Relaxed structures from a DFT study of S substituting for Sc at the Σ5 (210)[001] symmetric tilt grain boundary in L12 Al3Sc

They can include metastable forms and reference structures, such as a clean host or a free molecule. Learned potentials proposed many of the starting structures, and made any amorphous part.

A periodic cell (Al126SSc41), relaxed in r2SCAN with the first 24 atoms held:
168
Lattice="12.2598 0 0 0 9.1379 0 0 0 26.415" pbc="T T T"
Al 2.043 1.541 0.216
Al 6.13 1.541 0.216
Al 10.217 1.541 0.216
Sc 0 8.482 0.871
Sc 4.087 8.482 0.871
Sc 8.173 8.482 0.871
Al 2.043 4.019 1.262
Al 6.13 4.019 1.262
Al 10.217 4.019 1.262
Al 0 2.273 1.929
Al 4.087 2.273 1.929
Al 8.173 2.273 1.929
Al 0 6.841 24.487
Al 4.087 6.841 24.487
Al 8.173 6.841 24.487
Al 2.043 8.588 25.153
Al 6.13 8.588 25.153
Al 10.217 8.588 25.153
Sc 0 3.913 25.544
Sc 4.087 3.913 25.544
Sc 8.173 3.913 25.544
Al 2.043 6.11 26.199
Al 6.13 6.11 26.199
Al 10.217 6.11 26.199
Al 2.049 6.933 2.252
Al 6.131 6.931 2.256
Al 10.215 6.932 2.251
Al 2.046 0.469 2.858
Al 6.13 0.469 2.867
Al 10.214 0.468 2.859
Sc 0.001 5.038 2.965
Sc 4.091 5.036 2.968
Sc 8.169 5.035 2.968
Al -0.001 7.808 3.818
Al 4.087 7.805 3.828
Al 8.172 7.805 3.828
Al 2.044 3.21 3.879
Al 6.128 3.208 3.89
Al 10.212 3.209 3.878
Sc -0.001 1.398 4.735
Sc 4.075 1.395 4.755
Sc 8.181 1.395 4.754
Al 2.05 5.94 4.802
Al 6.129 5.937 4.816
Al 10.208 5.939 4.801
Al 4.088 4.124 5.707
Al 8.168 4.125 5.706
Al 12.258 4.119 5.685
Al 2.036 8.698 5.653
Al 6.129 8.707 5.656
Al 10.222 8.698 5.653
Al 2.034 2.296 6.604
Al 6.128 2.303 6.61
Al 10.222 2.296 6.603
Sc 0 6.868 6.56
Sc 4.088 6.871 6.602
Sc 8.169 6.87 6.601
Al 4.078 0.479 7.507
Al 8.179 0.478 7.505
Al 2.033 5.049 7.542
Al 10.225 5.05 7.539
Al -0.001 0.453 7.557
Al 6.128 5.036 7.567
Sc 12.258 3.212 8.411
Al 1.996 7.816 8.416
Al 6.127 7.799 8.394
Al 10.26 7.816 8.413
Sc 4.067 3.212 8.47
Sc 8.19 3.213 8.469
Al 1.987 1.36 9.325
Al 6.128 1.407 9.325
Al 10.269 1.359 9.324
Al 12.258 5.968 9.307
Al 4.095 5.943 9.374
Al 8.162 5.942 9.375
Sc 4.099 8.711 10.235
Sc 8.156 8.71 10.231
Al 6.129 4.123 10.346
Al 2.001 4.152 10.336
Al 10.254 4.152 10.335
Al 2.023 6.865 10.904
Al 10.231 6.868 10.903
Al 6.126 6.79 10.956
Al 12.257 2.347 11.214
Al 4.068 2.321 11.288
Al 8.188 2.321 11.287
Al 1.982 0.537 11.847
Al 10.27 0.536 11.85
Al 6.129 0.601 11.948
S 12.254 8.027 11.893
Sc 4.051 5.241 12.324
Sc 8.206 5.242 12.321
Sc 12.256 5.285 12.337
Al 1.984 3.016 12.991
Al 10.266 3.017 12.992
Al 6.126 3.062 12.987
Al 6.129 7.631 13.415
Al 2.178 7.609 13.482
Al 10.081 7.611 13.485
Sc 12.256 0.615 14.065
Sc 4.065 0.694 14.06
Sc 8.193 0.687 14.065
Al 2.039 5.138 14.467
Al 10.22 5.139 14.466
Al 6.131 5.153 14.456
Al -0.001 6.856 15.189
Al 4.116 6.877 15.161
Al 8.141 6.879 15.162
Al 2.03 2.21 15.457
Al 6.129 2.222 15.455
Al 10.229 2.209 15.458
Al 2.04 8.679 16.078
Al 6.13 8.695 16.075
Al 10.22 8.678 16.078
Sc 4.087 4.115 16.174
Sc 8.171 4.114 16.172
Sc 12.259 4.104 16.178
Al -0.001 1.331 17.033
Al 4.082 1.345 17.03
Al 8.175 1.343 17.03
Al 2.039 5.941 17.089
Al 6.13 5.943 17.092
Al 10.22 5.941 17.089
Al 2.042 3.211 18.015
Al 6.129 3.213 18.013
Al 10.216 3.212 18.015
Sc -0.001 7.75 17.98
Sc 4.087 7.756 17.966
Sc 8.171 7.756 17.967
Al 2.044 0.455 18.861
Al 6.129 0.458 18.855
Al 10.214 0.455 18.863
Al 4.086 5.028 18.911
Al 8.171 5.027 18.911
Al 12.258 5.019 18.918
Sc -0.001 2.282 19.814
Sc 4.085 2.287 19.807
Sc 8.173 2.287 19.807
Al 10.214 6.849 19.817
Al 2.043 6.85 19.816
Al 6.129 6.856 19.815
Al -0.001 8.68 20.713
Al 4.087 8.683 20.713
Al 8.171 8.683 20.712
Al 2.042 4.114 20.769
Al 6.129 4.117 20.764
Al 10.215 4.114 20.768
Al 2.044 1.358 21.604
Al 6.129 1.359 21.603
Al 10.214 1.358 21.605
Sc -0.001 5.953 21.672
Sc 4.086 5.955 21.669
Sc 8.172 5.955 21.67
Al 2.043 7.768 22.535
Al 6.128 7.77 22.533
Al 10.213 7.768 22.535
Al 4.085 3.225 22.586
Al 8.174 3.225 22.586
Al 12.258 3.223 22.588
Sc 0 0.455 23.441
Sc 4.086 0.458 23.443
Sc 8.172 0.458 23.442
Al 2.04 5.027 23.554
Al 6.127 5.029 23.553
Al 10.213 5.028 23.553
Al 2.042 2.355 24.162
Al 6.129 2.357 24.16
Al 10.216 2.355 24.161

A periodic cell (Al126SSc41), relaxed in r2SCAN with the first 24 atoms held:
168
Lattice="12.2598 0 0 0 9.1379 0 0 0 26.415" pbc="T T T"
Al 2.043 1.541 0.216
Al 6.13 1.541 0.216
Al 10.217 1.541 0.216
Sc 0 8.482 0.871
Sc 4.087 8.482 0.871
Sc 8.173 8.482 0.871
Al 2.043 4.019 1.262
Al 6.13 4.019 1.262
Al 10.217 4.019 1.262
Al 0 2.273 1.929
Al 4.087 2.273 1.929
Al 8.173 2.273 1.929
Al 0 6.841 24.487
Al 4.087 6.841 24.487
Al 8.173 6.841 24.487
Al 2.043 8.588 25.153
Al 6.13 8.588 25.153
Al 10.217 8.588 25.153
Sc 0 3.913 25.544
Sc 4.087 3.913 25.544
Sc 8.173 3.913 25.544
Al 2.043 6.11 26.199
Al 6.13 6.11 26.199
Al 10.217 6.11 26.199
Al 2.044 6.919 2.257
Al 6.132 6.918 2.257
Al 10.22 6.919 2.257
Al 2.044 0.455 2.864
Al 6.13 0.455 2.861
Al 10.217 0.455 2.865
Sc 0 5.021 2.978
Sc 4.087 5.022 2.974
Sc 8.173 5.022 2.974
Al -0.001 7.786 3.833
Al 4.084 7.786 3.834
Al 8.176 7.787 3.834
Al 2.041 3.191 3.883
Al 6.128 3.19 3.881
Al 10.215 3.191 3.883
Sc 4.086 1.375 4.749
Sc 8.172 1.375 4.749
Sc -0.001 1.373 4.752
Al 2.043 5.917 4.816
Al 6.13 5.919 4.819
Al 10.217 5.917 4.816
Al -0.001 4.098 5.709
Al 4.085 4.104 5.702
Al 8.172 4.104 5.703
Al 2.042 8.671 5.665
Al 6.128 8.672 5.656
Al 10.216 8.672 5.664
Al 2.042 2.268 6.601
Al 6.129 2.268 6.599
Al 10.216 2.268 6.602
Sc -0.001 6.839 6.608
Sc 4.077 6.839 6.614
Sc 8.183 6.839 6.615
Al -0.001 0.432 7.516
Al 4.075 0.437 7.51
Al 8.185 0.438 7.511
Al 2.037 4.998 7.562
Al 6.13 5.028 7.563
Al 10.223 4.997 7.564
Sc 4.098 3.17 8.436
Sc 8.161 3.171 8.436
Al 2.024 7.75 8.44
Al 6.129 7.781 8.402
Al 10.233 7.751 8.44
Sc 0 3.157 8.457
Al 2.044 1.348 9.304
Al 6.13 1.345 9.309
Al 10.216 1.35 9.306
Al 4.058 5.907 9.395
Al 8.199 5.907 9.395
Al 12.258 5.864 9.422
Al 6.129 4.13 10.308
Sc 4.045 8.667 10.272
Sc 8.212 8.668 10.273
Sc 12.258 8.678 10.289
Al 2.066 4.072 10.355
Al 10.192 4.072 10.354
Al 6.127 6.814 10.93
Al 1.946 6.667 11.054
Al 10.309 6.667 11.053
Al 4.152 2.309 11.212
Al 8.106 2.311 11.213
Al 12.258 2.355 11.226
Al 6.128 0.57 11.92
Al 2.043 0.709 11.943
Al 10.216 0.711 11.943
Sc 4.154 5.273 12.321
Sc 8.103 5.273 12.323
Al 6.127 3.056 12.997
Al 2.42 3.086 13.074
Al 9.837 3.089 13.075
Al 6.13 7.646 13.406
Al 2.063 7.788 13.422
Al 10.194 7.788 13.421
S 12.258 3.673 13.489
Sc 4.119 0.723 14.083
Sc 8.138 0.723 14.085
Sc 12.258 0.928 14.057
Al 1.97 5.327 14.328
Al 10.281 5.329 14.329
Al 6.129 5.185 14.466
Al 4.092 6.956 15.119
Al 8.164 6.956 15.12
Al 12.257 7.037 15.139
Al 2.092 2.219 15.535
Al 10.166 2.219 15.536
Al 6.129 2.273 15.473
Sc 4.029 4.179 16.088
Sc 8.227 4.178 16.091
Sc 12.257 4.164 16.134
Al 2.045 8.739 16.085
Al 6.13 8.726 16.074
Al 10.214 8.738 16.083
Al 0 1.401 17.043
Al 4.108 1.391 17.056
Al 8.145 1.392 17.056
Al 2.028 5.996 17.057
Al 6.129 5.974 17.065
Al 10.228 5.997 17.058
Al 2.05 3.279 18.017
Al 6.129 3.266 17.997
Al 10.207 3.28 18.019
Sc 4.091 7.79 17.96
Sc 8.164 7.792 17.96
Sc 12.257 7.812 17.974
Al 2.049 0.505 18.849
Al 10.208 0.505 18.85
Al 6.128 0.488 18.865
Al 4.079 5.058 18.884
Al 8.176 5.059 18.886
Al 12.257 5.077 18.895
Sc 4.089 2.321 19.817
Sc 8.167 2.321 19.817
Sc 12.258 2.33 19.804
Al 2.043 6.883 19.802
Al 6.128 6.878 19.803
Al 10.211 6.884 19.802
Al 4.087 8.709 20.711
Al 8.171 8.709 20.711
Al 12.259 8.715 20.706
Al 2.043 4.148 20.758
Al 6.128 4.142 20.755
Al 10.212 4.147 20.759
Al 2.043 1.385 21.601
Al 6.128 1.381 21.606
Al 10.214 1.386 21.602
Sc 4.087 5.974 21.659
Sc 8.17 5.974 21.66
Sc 12.258 5.981 21.664
Al 2.044 7.788 22.529
Al 6.127 7.786 22.53
Al 10.211 7.788 22.529
Al -0.001 3.247 22.581
Al 4.087 3.243 22.585
Al 8.172 3.244 22.585
Sc 0 0.472 23.442
Sc 4.087 0.471 23.448
Sc 8.172 0.471 23.448
Al 2.041 5.043 23.55
Al 10.213 5.043 23.55
Al 6.127 5.042 23.551
Al 2.041 2.369 24.161
Al 6.129 2.369 24.161
Al 10.217 2.368 24.16

A periodic cell (Al126SSc41), relaxed in r2SCAN with the first 24 atoms held:
168
Lattice="12.2598 0 0 0 9.1379 0 0 0 26.415" pbc="T T T"
Al 2.043 1.541 0.216
Al 6.13 1.541 0.216
Al 10.217 1.541 0.216
Sc 0 8.482 0.871
Sc 4.087 8.482 0.871
Sc 8.173 8.482 0.871
Al 2.043 4.019 1.262
Al 6.13 4.019 1.262
Al 10.217 4.019 1.262
Al 0 2.273 1.929
Al 4.087 2.273 1.929
Al 8.173 2.273 1.929
Al 0 6.841 24.487
Al 4.087 6.841 24.487
Al 8.173 6.841 24.487
Al 2.043 8.588 25.153
Al 6.13 8.588 25.153
Al 10.217 8.588 25.153
Sc 0 3.913 25.544
Sc 4.087 3.913 25.544
Sc 8.173 3.913 25.544
Al 2.043 6.11 26.199
Al 6.13 6.11 26.199
Al 10.217 6.11 26.199
Al 2.048 6.928 2.252
Al 6.132 6.929 2.254
Al 10.215 6.926 2.251
Al 2.047 0.464 2.86
Al 6.13 0.465 2.861
Al 10.214 0.464 2.861
Sc 0.001 5.031 2.964
Sc 4.089 5.033 2.967
Sc 8.171 5.032 2.966
Al -0.001 7.797 3.821
Al 4.088 7.799 3.829
Al 8.172 7.799 3.83
Al 2.044 3.205 3.876
Al 6.128 3.207 3.883
Al 10.212 3.204 3.875
Sc -0.001 1.39 4.736
Sc 4.089 1.392 4.746
Sc 8.167 1.392 4.746
Al 2.047 5.929 4.805
Al 6.129 5.937 4.815
Al 10.212 5.93 4.804
Al 2.048 8.693 5.645
Al 10.21 8.693 5.645
Al -0.001 4.114 5.689
Al 4.087 4.122 5.703
Al 8.168 4.121 5.702
Al 6.129 8.693 5.658
Al 2.049 2.295 6.591
Al 6.129 2.295 6.607
Al 10.209 2.295 6.59
Sc -0.001 6.867 6.575
Sc 4.083 6.863 6.606
Sc 8.176 6.863 6.606
Al -0.001 0.462 7.472
Al 4.085 0.467 7.508
Al 8.174 0.467 7.507
Al 2.035 5.02 7.54
Al 10.224 5.02 7.54
Al 6.129 5.044 7.565
Sc 12.258 3.165 8.431
Al 2.036 7.782 8.402
Al 6.129 7.793 8.409
Al 10.221 7.784 8.402
Sc 4.092 3.203 8.455
Sc 8.167 3.204 8.454
Al 2.051 1.388 9.292
Al 6.13 1.381 9.33
Al 10.208 1.39 9.293
Al 12.258 5.88 9.33
Al 4.086 5.927 9.386
Al 8.171 5.926 9.386
Sc 12.258 8.727 10.177
Al 6.129 4.136 10.335
Sc 4.045 8.689 10.265
Sc 8.212 8.689 10.265
Al 1.997 4.123 10.354
Al 10.26 4.124 10.355
Al 1.974 6.733 10.993
Al 10.283 6.734 10.992
Al 6.126 6.819 10.954
Al 4.096 2.341 11.28
Al 8.162 2.341 11.28
Al 12.258 2.333 11.277
Al 6.129 0.578 11.931
Al 2.068 0.665 11.931
Al 10.186 0.665 11.934
Sc 4.106 5.259 12.333
Sc 8.152 5.261 12.331
S 12.258 7.484 12.427
Al 6.129 3.048 13
Al 2.046 3.1 13.005
Al 10.206 3.102 13.003
Al 6.128 7.628 13.433
Al 2.341 7.684 13.446
Al 9.915 7.684 13.443
Sc 12.258 0.596 13.978
Sc 4.125 0.739 14.09
Sc 8.129 0.735 14.093
Al 2.021 5.241 14.422
Al 10.237 5.241 14.421
Al 6.13 5.138 14.485
Al 4.145 6.886 15.201
Al 8.113 6.885 15.202
Al 12.258 6.873 15.212
Al 2.021 2.206 15.445
Al 10.237 2.206 15.445
Al 6.128 2.263 15.487
Al 2.034 8.68 16.063
Al 6.13 8.716 16.106
Al 10.226 8.679 16.061
Sc 4.073 4.13 16.181
Sc 8.184 4.13 16.182
Sc 12.258 4.139 16.159
Al 12.258 1.343 17.021
Al 4.073 1.362 17.04
Al 8.184 1.362 17.04
Al 2.039 5.95 17.098
Al 10.22 5.949 17.098
Al 6.13 5.959 17.105
Al 2.033 3.22 18.006
Al 6.129 3.243 18.029
Al 10.224 3.221 18.007
Sc 4.083 7.771 17.977
Sc 8.175 7.771 17.976
Sc 12.258 7.764 17.997
Al 2.04 0.469 18.86
Al 6.13 0.473 18.863
Al 10.217 0.47 18.859
Al 4.077 5.038 18.916
Al 8.18 5.038 18.916
Al 12.258 5.027 18.918
Sc -0.001 2.293 19.815
Sc 4.08 2.296 19.809
Sc 8.177 2.297 19.81
Al 2.041 6.859 19.82
Al 6.129 6.862 19.818
Al 10.216 6.857 19.819
Al 0 8.691 20.718
Al 4.087 8.693 20.717
Al 8.171 8.693 20.717
Al 2.041 4.122 20.771
Al 6.129 4.124 20.771
Al 10.216 4.122 20.771
Al 2.043 1.366 21.607
Al 6.129 1.367 21.606
Al 10.215 1.368 21.607
Sc -0.001 5.96 21.671
Sc 4.085 5.962 21.672
Sc 8.172 5.962 21.673
Al 2.041 7.775 22.537
Al 6.128 7.775 22.536
Al 10.214 7.774 22.538
Al -0.001 3.23 22.592
Al 4.086 3.231 22.588
Al 8.173 3.231 22.588
Sc 0 0.462 23.445
Sc 4.087 0.462 23.445
Sc 8.172 0.462 23.445
Al 2.039 5.032 23.554
Al 6.127 5.032 23.554
Al 10.214 5.032 23.555
Al 2.043 2.36 24.162
Al 6.129 2.36 24.161
Al 10.216 2.361 24.163

A slab (Al126SSc41), relaxed in r2SCAN with the first 24 atoms held:
168
Lattice="12.2598 0 0 0 9.1379 0 0 0 38.92" pbc="T T F"
Al 0.001 6.84 17.536
Al 4.088 6.84 17.536
Al 8.174 6.84 17.536
Al 2.044 8.568 18.208
Al 6.131 8.568 18.208
Al 10.217 8.568 18.208
Sc 0.001 3.914 18.576
Sc 4.088 3.914 18.576
Sc 8.174 3.914 18.576
Al 2.044 6.105 19.265
Al 6.131 6.105 19.265
Al 10.217 6.105 19.265
Al 2.044 1.536 19.653
Al 6.131 1.536 19.653
Al 10.217 1.536 19.653
Sc 0.001 8.483 20.342
Sc 4.088 8.483 20.342
Sc 8.174 8.483 20.342
Al 2.044 3.999 20.71
Al 6.131 3.999 20.71
Al 10.217 3.999 20.71
Al 0.001 2.271 21.382
Al 4.088 2.271 21.382
Al 8.174 2.271 21.382
Al 2.038 7.72 6.491
Al 6.125 7.72 6.491
Al 10.211 7.719 6.491
Sc 4.083 0.463 7.273
Sc 8.169 0.463 7.272
Sc 12.256 0.463 7.272
Al 2.037 5.133 7.479
Al 6.124 5.133 7.479
Al 10.211 5.133 7.479
Al 4.082 6.811 8.111
Al 8.169 6.811 8.111
Al 12.255 6.811 8.111
Al 2.041 2.309 8.267
Al 6.128 2.309 8.267
Al 10.214 2.309 8.267
Al 2.04 8.658 9.119
Al 6.126 8.658 9.119
Al 10.213 8.658 9.119
Sc 4.083 4.13 9.238
Sc 8.17 4.13 9.238
Sc 12.256 4.13 9.238
Al 4.083 1.378 10.037
Al 8.17 1.378 10.037
Al 12.256 1.378 10.036
Al 2.039 5.965 10.127
Al 6.126 5.965 10.127
Al 10.213 5.965 10.127
Al 2.04 3.198 11.014
Al 6.127 3.198 11.014
Al 10.213 3.198 11.014
Sc 4.083 7.788 11.017
Sc 8.169 7.788 11.017
Sc 12.256 7.788 11.017
Al 2.041 0.476 11.905
Al 6.127 0.476 11.905
Al 10.214 0.476 11.905
Al 4.083 5.046 11.952
Al 8.17 5.046 11.951
Al 12.256 5.046 11.951
Sc 4.084 2.299 12.838
Sc 8.171 2.299 12.838
Sc 12.257 2.298 12.838
Al 2.041 6.865 12.858
Al 6.128 6.866 12.858
Al 10.214 6.865 12.858
Al 2.041 4.128 13.799
Al 6.128 4.128 13.798
Al 10.214 4.128 13.799
Al 4.084 8.695 13.765
Al 8.17 8.695 13.765
Al 12.257 8.694 13.765
Al 2.04 1.369 14.644
Al 6.127 1.369 14.644
Al 10.214 1.369 14.644
Sc 4.085 5.964 14.72
Sc 8.171 5.964 14.72
Sc 12.258 5.963 14.721
Al -0.001 3.231 15.618
Al 4.085 3.231 15.619
Al 8.173 3.231 15.619
Al 2.041 7.78 15.586
Al 6.127 7.781 15.586
Al 10.214 7.78 15.586
Sc 0 0.465 16.504
Sc 4.087 0.466 16.506
Sc 8.173 0.466 16.506
Al 2.043 5.035 16.596
Al 6.129 5.036 16.596
Al 10.215 5.035 16.596
Al 2.043 2.368 17.191
Al 6.13 2.369 17.191
Al 10.218 2.368 17.191
Al 2.049 6.947 21.723
Al 6.13 6.946 21.729
Al 10.211 6.947 21.723
Al 2.048 0.473 22.32
Al 6.129 0.472 22.332
Al 10.211 0.473 22.32
Sc 0 5.046 22.403
Sc 4.092 5.043 22.41
Sc 8.169 5.043 22.41
Al 2.047 3.216 23.327
Al 6.128 3.216 23.342
Al 10.207 3.216 23.327
Al -0.001 7.813 23.288
Al 4.088 7.807 23.306
Al 8.17 7.808 23.306
Sc 4.08 1.396 24.218
Sc 8.176 1.396 24.218
Sc 12.258 1.406 24.182
Al 6.128 5.947 24.285
Al 2.048 5.952 24.265
Al 10.208 5.95 24.265
Al -0.001 4.136 25.122
Al 2.031 8.704 25.129
Al 6.128 8.706 25.141
Al 10.225 8.704 25.129
Al 4.091 4.132 25.157
Al 8.165 4.133 25.156
Sc 12.258 6.87 26.034
Al 2.039 2.295 26.056
Al 6.128 2.301 26.078
Al 10.217 2.296 26.055
Sc 4.084 6.877 26.09
Sc 8.173 6.877 26.089
Al 4.074 0.481 26.99
Al 8.18 0.481 26.991
Al 12.256 0.466 26.996
Al 2.034 5.07 27.004
Al 6.13 5.051 27.031
Al 10.223 5.072 27.004
Sc 12.257 3.247 27.806
Sc 4.065 3.224 27.916
Sc 8.19 3.226 27.914
Al 6.129 7.778 27.928
Al 1.956 7.811 27.953
Al 10.3 7.811 27.953
Al 1.957 1.373 28.783
Al 6.128 1.405 28.812
Al 10.297 1.372 28.782
Al 12.257 6.01 28.834
Al 4.108 5.957 28.874
Al 8.147 5.958 28.874
Sc 4.049 8.7 29.717
Sc 8.207 8.701 29.719
Al 1.989 4.145 29.768
Al 6.129 4.075 29.817
Al 10.265 4.141 29.769
Al -0.001 2.37 30.6
Al 2.003 6.943 30.605
Al 10.252 6.944 30.603
Al 6.128 6.872 30.676
Al 4.052 2.23 30.844
Al 8.205 2.229 30.844
Al 1.828 0.458 31.357
Al 10.429 0.456 31.356
Al 6.126 0.586 31.45
Sc 4.019 5.022 31.626
Sc 8.238 5.019 31.628
Sc 12.258 5.203 31.684
S 0.007 7.963 31.99
Al 1.906 3.134 32.379
Al 10.349 3.129 32.38
Al 6.129 3.185 32.417

A slab (Al126SSc41), relaxed in r2SCAN with the first 24 atoms held:
168
Lattice="12.2598 0 0 0 9.1379 0 0 0 38.92" pbc="T T F"
Al 0.001 6.84 17.536
Al 4.088 6.84 17.536
Al 8.174 6.84 17.536
Al 2.044 8.568 18.208
Al 6.131 8.568 18.208
Al 10.217 8.568 18.208
Sc 0.001 3.914 18.576
Sc 4.088 3.914 18.576
Sc 8.174 3.914 18.576
Al 2.044 6.105 19.265
Al 6.131 6.105 19.265
Al 10.217 6.105 19.265
Al 2.044 1.536 19.653
Al 6.131 1.536 19.653
Al 10.217 1.536 19.653
Sc 0.001 8.483 20.342
Sc 4.088 8.483 20.342
Sc 8.174 8.483 20.342
Al 2.044 3.999 20.71
Al 6.131 3.999 20.71
Al 10.217 3.999 20.71
Al 0.001 2.271 21.382
Al 4.088 2.271 21.382
Al 8.174 2.271 21.382
Al 2.038 7.721 6.491
Al 6.124 7.721 6.491
Al 10.211 7.721 6.491
Sc 4.082 0.465 7.272
Sc 8.169 0.465 7.272
Sc 12.256 0.465 7.272
Al 2.037 5.134 7.479
Al 6.124 5.134 7.479
Al 10.211 5.134 7.479
Al 4.082 6.812 8.111
Al 8.169 6.812 8.111
Al 12.256 6.812 8.111
Al 2.041 2.311 8.267
Al 6.128 2.311 8.267
Al 10.214 2.311 8.267
Al 2.04 8.659 9.119
Al 6.126 8.659 9.119
Al 10.213 8.659 9.119
Sc 4.083 4.131 9.238
Sc 8.169 4.131 9.238
Sc 12.256 4.131 9.238
Al 4.083 1.38 10.036
Al 8.17 1.38 10.037
Al 12.256 1.38 10.036
Al 2.039 5.967 10.126
Al 6.126 5.967 10.127
Al 10.212 5.967 10.127
Al 2.04 3.2 11.014
Al 6.127 3.2 11.014
Al 10.213 3.2 11.014
Sc 4.083 7.79 11.017
Sc 8.17 7.79 11.017
Sc 12.256 7.79 11.017
Al 2.041 0.478 11.905
Al 6.127 0.478 11.905
Al 10.214 0.478 11.905
Al 4.083 5.048 11.951
Al 8.17 5.048 11.951
Al 12.256 5.048 11.951
Sc 4.084 2.301 12.838
Sc 8.171 2.3 12.838
Sc 12.257 2.301 12.838
Al 2.041 6.867 12.858
Al 6.128 6.867 12.858
Al 10.214 6.867 12.858
Al 2.041 4.13 13.798
Al 6.128 4.13 13.798
Al 10.214 4.13 13.798
Al 4.084 8.697 13.765
Al 8.17 8.697 13.765
Al 12.257 8.696 13.765
Al 2.04 1.371 14.644
Al 6.127 1.371 14.644
Al 10.214 1.371 14.644
Sc 4.084 5.965 14.72
Sc 8.171 5.965 14.72
Sc 12.257 5.965 14.721
Al -0.001 3.232 15.618
Al 4.086 3.233 15.619
Al 8.172 3.233 15.619
Al 2.041 7.782 15.586
Al 6.127 7.782 15.585
Al 10.214 7.782 15.586
Sc 0 0.467 16.506
Sc 4.086 0.467 16.506
Sc 8.173 0.468 16.506
Al 2.042 5.037 16.596
Al 6.129 5.037 16.596
Al 10.216 5.037 16.596
Al 2.043 2.37 17.191
Al 6.13 2.369 17.192
Al 10.217 2.37 17.191
Al 2.05 6.943 21.723
Al 6.13 6.941 21.727
Al 10.21 6.942 21.724
Al 2.047 0.472 22.32
Al 6.129 0.471 22.326
Al 10.211 0.471 22.321
Sc 0 5.042 22.402
Sc 4.095 5.037 22.411
Sc 8.165 5.036 22.412
Al 2.049 3.215 23.323
Al 6.127 3.214 23.347
Al 10.206 3.215 23.324
Al -0.001 7.808 23.284
Al 4.09 7.804 23.302
Al 8.169 7.804 23.303
Sc 4.093 1.398 24.211
Sc 8.162 1.398 24.211
Sc 12.258 1.406 24.193
Al 2.052 5.943 24.262
Al 6.128 5.936 24.283
Al 10.204 5.943 24.262
Al 12.258 4.143 25.121
Al 2.05 8.699 25.105
Al 6.128 8.702 25.136
Al 10.206 8.698 25.105
Al 4.091 4.128 25.169
Al 8.163 4.127 25.17
Al 2.06 2.31 26.049
Al 10.196 2.309 26.049
Sc 12.258 6.876 26.043
Al 6.128 2.301 26.101
Sc 4.094 6.872 26.083
Sc 8.162 6.872 26.083
Al 12.257 0.471 26.902
Al 4.104 0.481 26.995
Al 8.15 0.481 26.995
Al 6.128 5.044 27.037
Al 2.049 5.052 26.991
Al 10.207 5.052 26.994
Sc 12.258 3.227 27.794
Al 2.051 7.756 27.878
Al 6.127 7.786 27.937
Al 10.204 7.756 27.876
Sc 4.072 3.225 27.974
Sc 8.181 3.225 27.973
Al 2.023 1.375 28.745
Al 10.231 1.377 28.747
Al 6.127 1.392 28.837
Al 12.257 5.93 28.86
Al 4.08 5.959 28.884
Al 8.173 5.958 28.883
Sc 12.256 8.668 29.547
Sc 4.035 8.702 29.735
Sc 8.219 8.701 29.735
Al 6.126 4.083 29.822
Al 1.942 4.176 29.793
Al 10.313 4.176 29.794
Al 12.256 2.214 30.453
Al 1.949 6.83 30.626
Al 10.307 6.827 30.625
Al 6.128 6.885 30.654
Al 4.027 2.213 30.974
Al 8.223 2.211 30.972
Al 1.869 0.56 31.406
Al 6.125 0.553 31.441
Al 10.38 0.558 31.41
Sc 4.069 5.043 31.612
Sc 8.181 5.044 31.608
Al 1.618 3.224 32.301
Al 10.626 3.212 32.302
Al 6.125 3.197 32.438
S 12.251 3.718 33.781
